BaAl2Sn2O8 (P-3)

This crystal was modelled from BaAl2Ti2O8 (P-3; itself a constructed crystal) by replacing Ti by Sn.

Structure relaxed by r2SCAN in the program VASP. Also run on that structure: G0W0@PBEsol (VASP). Relaxed separately: PBEsol (VASP).

Computing times, on virtual CPUs of a shared Intel Xeon server
Method | k-points | One run
r2SCAN (VASP) | 5×5×3 | 5.3 min on 1 CPU
PBEsol (VASP) | 5×5×3 | 3.1 min on 1 CPU
LAK (VASP) | 5×5×3 | 3.9 min on 2 CPUs
HSE06 (VASP) | 3×3×2 | 5 min on 8 CPUs
HSEsol (VASP) | 3×3×2 | 3.4 min on 8 CPUs
G0W0@PBEsol (VASP) | 3×3×2 | 17 min on 16 CPUs
evGW0@PBEsol (VASP) | 3×3×2 | 20 min on 16 CPUs
G0W0+BSE (VASP) | 4×4×3 | 14 min on 16 CPUs
One run is the wall time to compute the 13-atom cell from scratch, at fixed geometry with those k-points, plus any analysis of its bands, orbitals and charges, which differs between methods. Semilocal runs correct the energies, forces and stresses of HSE06 (VASP) and HSEsol (VASP) for a coarse k-mesh, and a single run's time leaves them out. The time of a method with +BSE in its name includes its semilocal bands and screening, but not the run whose gap it borrows.

The G0W0@PBEsol gap is rough, as its basis and k-mesh aren't fully converged.

Band gap (eV): r2SCAN gives 3.34, G0W0@PBEsol gives 4.97, PBEsol gives 2.68
Formation energy (eV/atom): r2SCAN gives −2.528, PBEsol gives −2.346
Volume per atom (Å³): r2SCAN gives 17.36, PBEsol gives 17.25
Bulk modulus (GPa): r2SCAN gives 77, PBEsol gives 75

In r2SCAN the gap is indirect; the valence edge is mainly O p; the conduction edge is mainly Sn s, O s and O p. The self-consistent evGW0@PBEsol in the program VASP gives a band gap of 5.37 eV. TASK in the program GPAW has no result, as it didn't converge within the allowed steps. Excitons were added by the Bethe-Salpeter equation (G0W0+BSE, in VASP), on PBEsol bands moved rigidly to the gap of G0W0@PBEsol. In tests, such excitons' binding energies lay up to 35% above those of published calculations. The ions are held still. In a polar crystal their screening weakens the real binding, at times severalfold if it is well under 1 eV. The equation's k-mesh and limited bands can put its refractive index 5% off, or 10% near the absorption edge. Too narrow a borrowed gap puts the excitons too low by as much, and an index too high. In G0W0+BSE, the lowest direct exciton's binding energy is 1.07 eV, the lowest bright exciton's energy is 4.00 eV and the mean refractive index at 589 nm is 1.77. The binding energy counts from the smallest direct gap, and that exciton is bright.

At 0 K, PBEsol finds no imaginary vibration at the zone centre, though the machine-learned potential SevenNet-l3i5 finds a vibration that is very soft or unstable.

The crystal is trigonal (P-3). Its primitive cell in POSCAR format:
BaAl2Sn2O8
1.0
5.6025 0 0
-2.8012 4.8519 0
0 0 8.3038
O Al Sn Ba
8 2 2 1
Direct
0.3333 0.6667 0.4777
0.6667 0.3333 0.5223
0.0152 0.4029 0.1967
0.9848 0.5971 0.8033
0.5971 0.6122 0.1967
0.4029 0.3878 0.8033
0.3878 0.9848 0.1967
0.6122 0.0152 0.8033
0.3333 0.6667 0.2713
0.6667 0.3333 0.7287
0.3333 0.6667 0.7064
0.6667 0.3333 0.2936
0 0 0